Relaxed structures from a DFT study of these cases:
- the reaction In(hfac)2* + F* + Hhfac(g) → In(hfac)3* + HF(g) at a top In atom (originally bonded to 3 O and 3 F) on fluorinated bixbyite In2O3(111), with 3.4 F per nm²
- the reaction In(hfac)3* → In vacancy + In(hfac)3(g) at a top In atom (originally bonded to 3 O and 3 F) on fluorinated bixbyite In2O3(111), with 3.4 F per nm²
- the reaction In* + 3 F* → In vacancy + InF3(g) at a top In atom (originally bonded to 3 O and 3 F) on fluorinated bixbyite In2O3(111), with 3.4 F per nm²
- the reaction In* + 3 F* + 3 Hhfac(g) → In vacancy + In(hfac)3(g) + 3 HF(g) at a top In atom (originally bonded to 3 O and 3 F) on fluorinated bixbyite In2O3(111), with 3.4 F per nm²
- a top In atom (originally bonded to 3 O and 3 F) carrying 2 hfac (the surface has 2 F fewer) on fluorinated bixbyite In2O3(111), with 3.4 F per nm²
- a top In atom (originally bonded to 3 O and 3 F) carrying 3 hfac (the surface has 3 F fewer) on fluorinated bixbyite In2O3(111), with 3.4 F per nm²

They can include metastable forms and reference structures, such as a clean host or a free molecule. Learned potentials proposed many of the starting structures, and made any amorphous part.

A slab (C15F27H3In48O72), relaxed in r2SCAN+rVV10 with the first 43 atoms held:
165
Lattice="14.3236 0 0 -7.1618 12.4046 0 0 0 27.5" pbc="T T F"
F 4.151 0.143 6.001
F 12.12 3.526 6
F 5.206 8.733 6
F -0.077 6.39 6.285
F 1.662 9.144 6.285
F -1.592 9.274 6.285
O 3.451 6.006 6.653
O -3.689 6.41 6.653
O 0.23 12.391 6.653
O 8.844 3.03 6.839
O 5.36 3.228 6.839
O 7.274 6.145 6.839
O 10.521 0.148 6.889
O 2.026 3.216 6.889
O 8.93 9.039 6.889
In -1.907 5.341 7.19
In 3.485 8.084 7.189
In -1.586 11.382 7.19
In 3.672 1.929 7.34
In 7.034 1.99 7.258
In 10.812 2.217 7.339
In 9.079 5.097 7.258
In 5.366 5.315 7.258
In 6.993 8.256 7.339
In -0.003 8.269 7.433
In 1.715 5.209 7.535
In -3.512 8.311 7.535
In 1.789 11.287 7.535
In 0.351 2.24 7.654
In -5.401 10.977 7.653
In 5.042 11.591 7.654
O 1.878 0.639 7.798
O 12.827 1.309 7.797
O 6.772 10.455 7.797
O -0.246 4.362 8.107
O 3.502 10.012 8.106
O -3.265 10.432 8.107
O 5.278 0.785 8.201
O 11.001 4.179 8.202
O 5.2 7.438 8.201
O -1.668 7.31 8.318
O 1.661 7.307 8.317
O -0.001 10.191 8.318
O 7.319 2.256 9.334
O 5.451 4.944 9.337
O 8.711 5.207 9.336
O 10.53 1.834 9.546
O 3.468 2.354 9.573
O 7.459 8.215 9.563
O 1.952 4.884 9.719
O -3.91 8.278 9.732
O 1.955 11.646 9.731
O 0.317 2.048 9.818
O -5.545 11.116 9.822
O 5.225 11.638 9.817
In 12.571 1.36 10.119
In 2.031 0.837 10.195
In 5.388 1.353 10.171
In 10.47 3.996 10.18
In 5.62 7.073 10.186
In 6.867 10.218 10.18
In 0.02 4.164 10.333
In -3.566 10.311 10.335
In 3.545 10.317 10.327
In 7.164 4.138 10.355
In 8.755 1.192 10.518
In 3.815 4.224 10.528
In 1.8 6.914 10.466
In 8.904 6.985 10.517
In -2.071 7.384 10.471
In 0.263 10.5 10.47
O -0.292 6.287 10.833
O 1.861 8.999 10.829
O -1.913 3.473 10.852
O 5.126 9.02 10.9
O -1.581 9.52 10.857
O -3.202 12.338 10.858
O 6.852 0.123 11.069
O 10.785 5.881 11.067
O 3.831 6.407 11.082
O 5.577 3.097 11.392
O 8.873 3.262 11.411
O 7.048 6.04 11.408
O 12.594 1.076 12.167
O 1.758 0.896 12.306
O 7.121 10.37 12.263
O 0.312 3.913 12.523
O 9.065 0.745 12.637
O 3.298 4.159 12.631
O 9.12 7.441 12.624
O -3.95 10.24 12.55
O 3.584 10.676 12.553
O 1.628 6.817 12.744
O -2.073 7.563 12.735
O 0.449 10.412 12.732
In -1.667 3.051 13.001
In -0.33 6.16 13.038
In 1.962 9.003 13.036
In -3.605 12.333 12.98
In 5.353 9.439 13.052
In -1.605 9.564 13.079
In 7.11 0.099 13.184
In 11.034 0.255 13.186
In 10.68 6.106 13.194
In 3.674 6.178 13.211
In 1.892 2.704 13.302
In 8.594 9.358 13.28
In 8.952 2.901 13.494
In 5.246 3.217 13.467
In 7.325 6.278 13.489
O -1.941 5.023 13.749
O 3.763 8.203 13.766
O -1.804 11.524 13.786
O 3.824 1.791 13.906
O 7.023 2.128 13.901
O 8.969 4.991 13.913
O 5.506 5.265 13.92
O 10.89 2.276 14
O 6.864 8.249 14.022
F -0.015 8.287 14.196
F 5.518 11.497 14.298
F -0.443 2.008 14.497
O -4.371 8.94 15.036
O 1.92 3.853 15.188
O 1.676 0.911 15.503
In 13.886 0.249 15.578
O 7.71 10.669 15.627
F 9.178 0.628 15.726
F -3.389 6.545 15.922
F 3.097 5.977 16.015
O 11.743 0.466 16.132
C 2.63 3.646 16.194
C -4.712 8.498 16.154
F 9.151 2.712 16.345
C 2.439 1.199 16.479
C 7.561 9.781 16.528
C 9.683 1.508 16.61
C 11.221 1.512 16.591
F 5.219 9.547 16.617
F -3.811 11.428 16.574
C 2.94 2.438 16.833
C 3.274 4.91 16.814
C -3.667 7.557 16.78
C 8.432 8.758 16.858
F 4.594 4.735 16.978
F -2.53 8.221 16.997
C 11.864 2.566 17.238
O -0.291 1.563 17.299
C -4.317 12.402 17.344
F 0.01 4.547 17.4
C 6.274 9.9 17.352
C -1.112 2.49 17.555
H 11.292 3.425 17.554
H 3.606 2.485 17.682
H 8.209 8.166 17.731
F 6.101 11.207 17.701
F 9.258 1.139 17.826
F 10.261 7.005 17.929
F 2.751 5.203 18.009
F -5.411 11.901 17.964
F 3.74 0.285 18.288
C -0.495 3.684 18.302
F 6.274 9.186 18.471
F -1.395 4.35 19.038
F 0.497 3.297 19.105

A slab (C15F27H3In48O72), relaxed in r2SCAN+rVV10 with the first 43 atoms held:
165
Lattice="14.3236 0 0 -7.1618 12.4046 0 0 0 27.5" pbc="T T F"
F 4.151 0.143 6.001
F 12.12 3.526 6
F 5.206 8.733 6
F -0.077 6.39 6.285
F 1.662 9.144 6.285
F -1.592 9.274 6.285
O 3.451 6.006 6.653
O -3.689 6.41 6.653
O 0.23 12.391 6.653
O 8.844 3.03 6.839
O 5.36 3.228 6.839
O 7.274 6.145 6.839
O 10.521 0.148 6.889
O 2.026 3.216 6.889
O 8.93 9.039 6.889
In -1.907 5.341 7.19
In 3.485 8.084 7.189
In -1.586 11.382 7.19
In 3.672 1.929 7.34
In 7.034 1.99 7.258
In 10.812 2.217 7.339
In 9.079 5.097 7.258
In 5.366 5.315 7.258
In 6.993 8.256 7.339
In -0.003 8.269 7.433
In 1.715 5.209 7.535
In -3.512 8.311 7.535
In 1.789 11.287 7.535
In 0.351 2.24 7.654
In -5.401 10.977 7.653
In 5.042 11.591 7.654
O 1.878 0.639 7.798
O 12.827 1.309 7.797
O 6.772 10.455 7.797
O -0.246 4.362 8.107
O 3.502 10.012 8.106
O -3.265 10.432 8.107
O 5.278 0.785 8.201
O 11.001 4.179 8.202
O 5.2 7.438 8.201
O -1.668 7.31 8.318
O 1.661 7.307 8.317
O -0.001 10.191 8.318
O 7.312 2.265 9.343
O 5.462 4.93 9.345
O 8.712 5.205 9.345
O 10.518 1.844 9.543
O 3.471 2.354 9.575
O 7.468 8.213 9.563
O 1.967 4.881 9.719
O -3.907 8.284 9.735
O 1.955 11.653 9.735
O 0.314 2.049 9.812
O -5.553 11.12 9.831
O 5.207 11.634 9.805
In 12.565 1.363 10.085
In 2.029 0.847 10.214
In 5.381 1.346 10.182
In 10.463 4.008 10.179
In 5.639 7.039 10.172
In 6.847 10.217 10.157
In 0.037 4.167 10.324
In -3.57 10.319 10.343
In 3.534 10.292 10.303
In 7.168 4.133 10.389
In 8.746 1.204 10.522
In 1.81 6.909 10.467
In 8.913 6.995 10.537
In -2.065 7.393 10.468
In 0.263 10.513 10.472
In 3.818 4.209 10.554
O -1.906 3.488 10.823
O -0.293 6.287 10.822
O 1.844 8.993 10.827
O 5.107 8.977 10.842
O -1.578 9.528 10.848
O -3.212 12.341 10.886
O 6.86 0.135 11.084
O 10.786 5.896 11.073
O 3.846 6.382 11.083
O 5.564 3.086 11.425
O 8.892 3.261 11.442
O 7.082 6.047 11.417
O 12.547 1.088 12.123
O 7.011 10.406 12.24
O 1.77 0.963 12.313
O 0.34 3.924 12.517
O 3.608 10.625 12.505
O -3.95 10.219 12.555
O 9.059 0.789 12.663
O 3.304 4.155 12.689
O 1.638 6.8 12.725
O 9.137 7.483 12.674
O -2.054 7.58 12.747
O 0.457 10.432 12.731
In -1.631 3.06 12.938
In -0.32 6.163 13.023
In 1.939 8.986 13.043
In 5.321 9.34 12.978
In -3.659 12.33 13.026
In 11.003 0.208 13.086
In -1.599 9.59 13.058
In 7.102 0.108 13.215
In 10.696 6.124 13.196
In 3.71 6.172 13.209
In 8.53 9.44 13.253
In 1.891 2.739 13.391
In 8.967 2.887 13.539
In 5.213 3.197 13.519
In 7.363 6.285 13.509
O -1.935 5.021 13.714
O 3.742 8.186 13.766
O -1.822 11.539 13.768
O 7.016 2.139 13.918
O 9.014 4.975 13.906
O 5.555 5.261 13.886
O 3.763 1.778 14.019
O 6.853 8.257 13.984
O 10.953 2.254 14.095
F 0.031 8.293 14.183
F -0.665 2.065 14.543
O -5.741 10.873 14.935
F 4.442 12.101 14.991
F -4.43 8.604 15.334
O 1.462 3.44 15.444
F 2.932 5.863 15.562
F 0.861 12.271 15.715
In 12.122 1.606 15.895
F 4.05 4.07 16.12
F 10.592 6.149 16.136
C -5.521 10.548 16.141
F -3.181 10.167 16.162
O 13.703 0.024 16.337
C -4.362 9.554 16.324
C 1.714 4.063 16.502
C 3.031 4.853 16.495
C 8.98 2.984 16.609
H 7.968 3.362 16.605
O 11.275 3.612 16.574
C 10.064 3.886 16.639
F 8.514 5.746 16.647
C 7.987 0.67 16.835
F 6.812 1.284 16.848
C 9.199 1.618 16.779
O 10.292 1.006 16.901
C 9.781 5.382 16.888
O -0.687 2.53 17.172
C -6.158 10.984 17.286
C 7.065 11.872 17.308
F -4.347 8.908 17.483
F 3.354 5.433 17.642
C 0.941 4.166 17.654
C -0.252 3.459 17.868
F 0.898 12.263 17.882
F 10.044 5.663 18.17
H -5.827 10.58 18.231
H 1.275 4.836 18.432
F 12.4 0.249 18.608
C 6.478 12.162 18.71
F -1.467 5.134 19.037
C -1.052 3.86 19.129
F 12.204 3.083 19.3
F 0.072 0.66 19.36
F 6.423 11.059 19.468
F -0.284 3.763 20.229

A slab (C15F27H3In48O72), relaxed in r2SCAN+rVV10 with the first 43 atoms held:
165
Lattice="14.3236 0 0 -7.1618 12.4046 0 0 0 27.5" pbc="T T F"
F 4.151 0.143 6.001
F 12.12 3.526 6
F 5.206 8.733 6
F -0.077 6.39 6.285
F 1.662 9.144 6.285
F -1.592 9.274 6.285
O 3.451 6.006 6.653
O -3.689 6.41 6.653
O 0.23 12.391 6.653
O 8.844 3.03 6.839
O 5.36 3.228 6.839
O 7.274 6.145 6.839
O 10.521 0.148 6.889
O 2.026 3.216 6.889
O 8.93 9.039 6.889
In -1.907 5.341 7.19
In 3.485 8.084 7.189
In -1.586 11.382 7.19
In 3.672 1.929 7.34
In 7.034 1.99 7.258
In 10.812 2.217 7.339
In 9.079 5.097 7.258
In 5.366 5.315 7.258
In 6.993 8.256 7.339
In -0.003 8.269 7.433
In 1.715 5.209 7.535
In -3.512 8.311 7.535
In 1.789 11.287 7.535
In 0.351 2.24 7.654
In -5.401 10.977 7.653
In 5.042 11.591 7.654
O 1.878 0.639 7.798
O 12.827 1.309 7.797
O 6.772 10.455 7.797
O -0.246 4.362 8.107
O 3.502 10.012 8.106
O -3.265 10.432 8.107
O 5.278 0.785 8.201
O 11.001 4.179 8.202
O 5.2 7.438 8.201
O -1.668 7.31 8.318
O 1.661 7.307 8.317
O -0.001 10.191 8.318
O 7.313 2.244 9.325
O 5.441 4.955 9.326
O 8.716 5.206 9.318
O 10.548 1.812 9.576
O 3.449 2.349 9.586
O 7.468 8.235 9.577
O 1.962 4.888 9.704
O -3.912 8.265 9.717
O 1.942 11.668 9.707
O 0.316 2.008 9.848
O -5.558 11.119 9.831
O 5.224 11.657 9.82
In 6.848 10.232 10.127
In 2.03 0.837 10.205
In 5.381 1.343 10.191
In 12.57 1.336 10.174
In 10.484 3.961 10.187
In 5.62 7.082 10.191
In 7.156 4.14 10.318
In 0.031 4.17 10.33
In -3.546 10.31 10.314
In 3.524 10.335 10.326
In 8.731 1.192 10.538
In 3.812 4.232 10.531
In 1.801 6.924 10.458
In 8.921 6.958 10.49
In -2.062 7.381 10.467
In 0.259 10.52 10.464
O -0.295 6.283 10.823
O 1.873 9.008 10.788
O -1.584 9.517 10.811
O -1.894 3.387 10.888
O 5.169 9.061 10.905
O -3.273 12.365 10.888
O 6.827 0.127 11.109
O 10.815 5.845 11.054
O 3.839 6.425 11.082
O 5.572 3.121 11.358
O 8.844 3.289 11.367
O 7.062 6.045 11.381
O 12.731 0.911 12.32
O 7.108 10.605 12.26
O 1.635 0.815 12.476
O 0.364 3.958 12.453
O -3.936 10.186 12.477
O 3.525 10.707 12.492
O 9.049 0.775 12.62
O 3.315 4.183 12.631
O 9.156 7.427 12.59
O 1.638 6.866 12.689
O -2.078 7.563 12.714
O 0.428 10.386 12.66
In -1.581 3.122 13.035
In 1.951 9.037 13.023
In -1.566 9.549 13.041
In 5.264 9.451 13.046
In -3.598 12.279 13.027
In -0.278 6.185 13.064
In 8.587 9.344 13.094
In 10.713 6.072 13.175
In 3.639 6.19 13.222
In 7.148 0.065 13.287
In 10.936 0.262 13.335
In 8.928 2.951 13.446
In 5.273 3.255 13.436
In 1.921 2.82 13.501
In 7.326 6.293 13.46
In 7.115 12.403 13.472
O 3.841 1.802 13.726
O 10.908 2.425 13.685
O -1.822 11.482 13.744
O -1.88 5.078 13.799
O 3.732 8.213 13.768
O 6.871 8.312 13.829
O 7.028 2.188 13.871
O 8.975 5.034 13.894
O 5.507 5.312 13.909
F -0.095 2.08 14.244
F -0.014 8.278 14.164
F 5.419 11.261 14.26
O -5.649 10.971 14.662
O 1.697 4.556 14.901
O 0.825 11.905 15.247
F -4.642 8.479 15.276
O 10.651 0.323 15.487
O 2.106 1.781 15.657
O 13.918 0.21 15.839
F -3.248 10.057 15.788
C -5.547 10.581 15.9
F 2.397 6.938 15.993
C -4.437 9.556 16.122
F 5.627 0.927 16.155
C 1.833 4.656 16.164
C 7.872 0.203 16.287
C 10.128 1.112 16.301
F 12.153 2.407 16.285
F 10.264 3.476 16.343
F 0.317 6.438 16.361
C 1.58 6.085 16.649
C 2.343 2.328 16.74
C 10.916 2.365 16.757
C 6.472 0.217 16.925
C 8.849 1.007 16.858
C 7.05 11.99 16.852
C -6.28 10.979 16.97
F -1.167 11.377 17.027
C 2.182 3.69 17.081
F -4.376 9.073 17.349
F 3.328 0.261 17.423
H 8.587 1.644 17.689
C 2.857 1.42 17.884
H -6.07 10.553 17.938
F 4.955 12.053 17.94
F 1.773 6.259 17.956
F 6.462 0.763 18.15
F 10.97 2.43 18.1
H 2.338 3.987 18.107
C 6.249 12.354 18.127
F 13.503 1.251 18.39
F 3.831 2.021 18.58
F 1.86 1.138 18.749
F 6.672 11.678 19.206

A slab (C15F27H3In48O72), relaxed in r2SCAN+rVV10 with the first 43 atoms held:
165
Lattice="14.3236 0 0 -7.1618 12.4046 0 0 0 27.5" pbc="T T F"
F 4.151 0.143 6.001
F 12.12 3.526 6
F 5.206 8.733 6
F -0.077 6.39 6.285
F 1.662 9.144 6.285
F -1.592 9.274 6.285
O 3.451 6.006 6.653
O -3.689 6.41 6.653
O 0.23 12.391 6.653
O 8.844 3.03 6.839
O 5.36 3.228 6.839
O 7.274 6.145 6.839
O 10.521 0.148 6.889
O 2.026 3.216 6.889
O 8.93 9.039 6.889
In -1.907 5.341 7.19
In 3.485 8.084 7.189
In -1.586 11.382 7.19
In 3.672 1.929 7.34
In 7.034 1.99 7.258
In 10.812 2.217 7.339
In 9.079 5.097 7.258
In 5.366 5.315 7.258
In 6.993 8.256 7.339
In -0.003 8.269 7.433
In 1.715 5.209 7.535
In -3.512 8.311 7.535
In 1.789 11.287 7.535
In 0.351 2.24 7.654
In -5.401 10.977 7.653
In 5.042 11.591 7.654
O 1.878 0.639 7.798
O 12.827 1.309 7.797
O 6.772 10.455 7.797
O -0.246 4.362 8.107
O 3.502 10.012 8.106
O -3.265 10.432 8.107
O 5.278 0.785 8.201
O 11.001 4.179 8.202
O 5.2 7.438 8.201
O -1.668 7.31 8.318
O 1.661 7.307 8.317
O -0.001 10.191 8.318
O 7.32 2.255 9.334
O 5.45 4.943 9.337
O 8.711 5.207 9.336
O 10.531 1.835 9.548
O 3.468 2.353 9.574
O 7.459 8.215 9.563
O 1.953 4.884 9.719
O -3.91 8.279 9.732
O 1.955 11.647 9.73
O 0.317 2.048 9.818
O -5.544 11.116 9.823
O 5.225 11.639 9.817
In 12.572 1.361 10.121
In 2.03 0.837 10.195
In 5.387 1.352 10.172
In 10.47 3.996 10.18
In 5.62 7.074 10.186
In 6.867 10.218 10.179
In 0.021 4.165 10.333
In -3.566 10.311 10.336
In 3.545 10.318 10.326
In 7.164 4.138 10.354
In 8.755 1.194 10.519
In 3.814 4.223 10.528
In 1.801 6.915 10.465
In 8.904 6.984 10.515
In -2.071 7.384 10.47
In 0.263 10.502 10.47
O -0.292 6.288 10.831
O 1.86 9 10.828
O -1.912 3.474 10.853
O 5.124 9.021 10.898
O -1.582 9.522 10.856
O -3.202 12.337 10.86
O 6.852 0.123 11.07
O 10.786 5.882 11.067
O 3.831 6.407 11.082
O 5.577 3.096 11.392
O 8.872 3.265 11.412
O 7.048 6.04 11.406
O 12.595 1.077 12.17
O 1.758 0.896 12.305
O 7.12 10.372 12.262
O 0.313 3.914 12.523
O 9.064 0.748 12.639
O 3.297 4.16 12.632
O 9.119 7.441 12.62
O -3.949 10.239 12.558
O 3.583 10.679 12.551
O 1.628 6.818 12.743
O -2.073 7.565 12.731
O 0.45 10.413 12.732
In -1.666 3.054 13.001
In -0.33 6.164 13.035
In 1.962 9.004 13.035
In -3.606 12.333 12.983
In 5.351 9.442 13.05
In -1.603 9.566 13.077
In 7.11 0.101 13.185
In 11.032 0.259 13.187
In 10.681 6.109 13.194
In 3.675 6.18 13.21
In 1.891 2.704 13.302
In 8.591 9.356 13.277
In 8.952 2.906 13.496
In 5.246 3.218 13.466
In 7.324 6.279 13.488
O -1.939 5.025 13.747
O 3.761 8.204 13.767
O -1.802 11.525 13.787
O 3.824 1.791 13.905
O 7.024 2.132 13.902
O 8.97 4.997 13.92
O 5.506 5.267 13.918
O 10.889 2.282 13.998
O 6.859 8.249 14.015
F -0.016 8.285 14.194
F 5.514 11.493 14.296
F -0.438 2.011 14.5
O -4.408 8.907 15.05
O 1.924 3.832 15.199
O 1.679 0.888 15.497
In 13.883 0.245 15.574
O 7.693 10.665 15.643
F 9.175 0.651 15.738
F -3.264 6.635 15.878
F 3.098 5.952 16.042
O 11.74 0.476 16.121
C 2.637 3.618 16.201
C -4.772 8.451 16.155
F 9.167 2.735 16.36
C 2.446 1.17 16.472
C 7.525 9.772 16.536
F -3.82 11.391 16.549
C 9.687 1.525 16.623
C 11.226 1.515 16.604
F 5.181 9.566 16.628
C 2.945 2.407 16.836
C 3.292 4.875 16.823
C -3.75 7.496 16.8
C 8.374 8.727 16.855
F 4.616 4.696 16.953
O -0.282 1.537 17.306
C 11.877 2.55 17.273
F -2.717 8.199 17.274
C -4.305 12.367 17.329
C 6.241 9.907 17.361
F 0.082 4.488 17.494
C -1.099 2.46 17.588
H 11.309 3.404 17.612
H 3.614 2.449 17.682
H 8.133 8.126 17.718
F 6.084 11.217 17.71
F 9.257 1.159 17.838
F 10.064 6.768 17.797
F 2.799 5.152 18.034
F -5.392 11.875 17.967
F 3.771 0.243 18.258
C -0.47 3.625 18.369
F 6.235 9.195 18.481
F -1.371 4.304 19.092
F 0.49 3.199 19.189

A slab (C15F27H3In48O72), relaxed in r2SCAN+rVV10 with the first 43 atoms held:
165
Lattice="14.3236 0 0 -7.1618 12.4046 0 0 0 27.5" pbc="T T F"
F 4.151 0.143 6.001
F 12.12 3.526 6
F 5.206 8.733 6
F -0.077 6.39 6.285
F 1.662 9.144 6.285
F -1.592 9.274 6.285
O 3.451 6.006 6.653
O -3.689 6.41 6.653
O 0.23 12.391 6.653
O 8.844 3.03 6.839
O 5.36 3.228 6.839
O 7.274 6.145 6.839
O 10.521 0.148 6.889
O 2.026 3.216 6.889
O 8.93 9.039 6.889
In -1.907 5.341 7.19
In 3.485 8.084 7.189
In -1.586 11.382 7.19
In 3.672 1.929 7.34
In 7.034 1.99 7.258
In 10.812 2.217 7.339
In 9.079 5.097 7.258
In 5.366 5.315 7.258
In 6.993 8.256 7.339
In -0.003 8.269 7.433
In 1.715 5.209 7.535
In -3.512 8.311 7.535
In 1.789 11.287 7.535
In 0.351 2.24 7.654
In -5.401 10.977 7.653
In 5.042 11.591 7.654
O 1.878 0.639 7.798
O 12.827 1.309 7.797
O 6.772 10.455 7.797
O -0.246 4.362 8.107
O 3.502 10.012 8.106
O -3.265 10.432 8.107
O 5.278 0.785 8.201
O 11.001 4.179 8.202
O 5.2 7.438 8.201
O -1.668 7.31 8.318
O 1.661 7.307 8.317
O -0.001 10.191 8.318
O 7.307 2.242 9.358
O 5.448 4.953 9.358
O 8.724 5.208 9.358
O 10.516 1.837 9.546
O 3.489 2.37 9.552
O 7.468 8.197 9.553
O 1.951 4.892 9.724
O -3.902 8.268 9.729
O 1.947 11.648 9.729
O 0.293 2.039 9.804
O -5.543 11.127 9.807
O 5.244 11.637 9.805
In 12.548 1.342 10.143
In 2.044 0.861 10.156
In 5.39 1.329 10.192
In 10.469 4.007 10.19
In 5.615 7.069 10.191
In 6.884 10.203 10.161
In 0.012 4.142 10.299
In -3.584 10.321 10.306
In 3.565 10.342 10.301
In 7.159 4.134 10.383
In 8.758 1.186 10.548
In 3.808 4.224 10.547
In 1.789 6.933 10.464
In 8.914 6.995 10.548
In -2.052 7.384 10.467
In 0.258 10.487 10.466
O -0.275 6.283 10.813
O 1.855 9.022 10.81
O -1.586 9.501 10.811
O -1.921 3.453 10.855
O 5.131 9.021 10.87
O -3.217 12.336 10.871
O 6.852 0.066 11.104
O 10.835 5.904 11.105
O 3.789 6.438 11.103
O 5.554 3.083 11.425
O 8.874 3.267 11.427
O 7.056 6.052 11.421
O 1.785 1.046 12.213
O 12.493 1.024 12.194
O 7.178 10.334 12.223
O 0.288 3.94 12.471
O -3.89 10.173 12.496
O 3.586 10.679 12.487
O 3.271 4.216 12.645
O 9.031 0.729 12.656
O 9.171 7.464 12.653
O 1.537 6.963 12.913
O -1.896 7.587 12.91
O 0.356 10.253 12.904
In -1.701 2.997 12.997
In -0.308 6.006 12.983
In 2.1 9.12 12.978
In 5.405 9.44 13.014
In -1.796 9.665 12.977
In -3.717 12.378 13.019
In 7.107 0.072 13.242
In 10.708 6.13 13.243
In 3.661 6.208 13.242
In 10.97 0.222 13.336
In 1.868 2.778 13.337
In 8.636 9.395 13.354
In 8.943 2.912 13.517
In 5.21 3.21 13.515
In 7.331 6.289 13.51
O -1.957 4.972 13.737
O 3.823 8.221 13.743
O -1.877 11.607 13.744
O 7.01 2.135 13.929
O 8.972 5.008 13.93
O 5.503 5.271 13.917
O 3.721 1.851 14.016
O 10.872 2.303 14.022
O 6.882 8.258 14.01
F -0.164 1.875 14.2
F 5.574 11.372 14.214
F -5.441 11.585 14.239
O 1.62 4.066 15.117
In 7.159 12.401 15.092
O -4.629 8.847 15.257
O 2.889 11.921 15.254
F -3.342 6.648 15.831
F 0.318 11.894 15.786
O 1.462 1.279 16.035
F 3.189 6.136 15.958
O 7.504 10.518 16.056
O 12.592 0.608 16.206
C 9.716 0.183 16.264
C 1.957 4.153 16.322
C 9.255 8.244 16.267
F -1.217 3.321 16.498
F 1.097 6.349 16.492
F 4.879 9.578 16.521
C 2.195 5.619 16.729
C 11.796 1.381 16.789
C -4.113 7.167 16.821
C 7.218 9.52 16.76
C 1.153 12.24 16.802
C 10.43 1.164 16.956
C 8.057 8.427 16.965
C 1.788 1.825 17.115
C 2.106 3.169 17.3
C 12.431 2.628 17.427
F 9.578 6.15 17.408
C 5.844 9.557 17.45
F 7.735 0.833 17.47
F 1.228 11.178 17.612
H 9.894 1.79 17.653
F -3.276 7.712 17.713
H 7.776 7.691 17.702
F 11.542 3.447 17.993
F 2.549 5.792 17.999
F 5.631 8.505 18.248
F 5.725 10.67 18.19
F 0.855 0.006 18.302
F 3.014 0.181 18.269
C 1.872 0.881 18.328
H 2.396 3.487 18.29
F -1.007 2.259 18.375
F 1.838 1.522 19.5
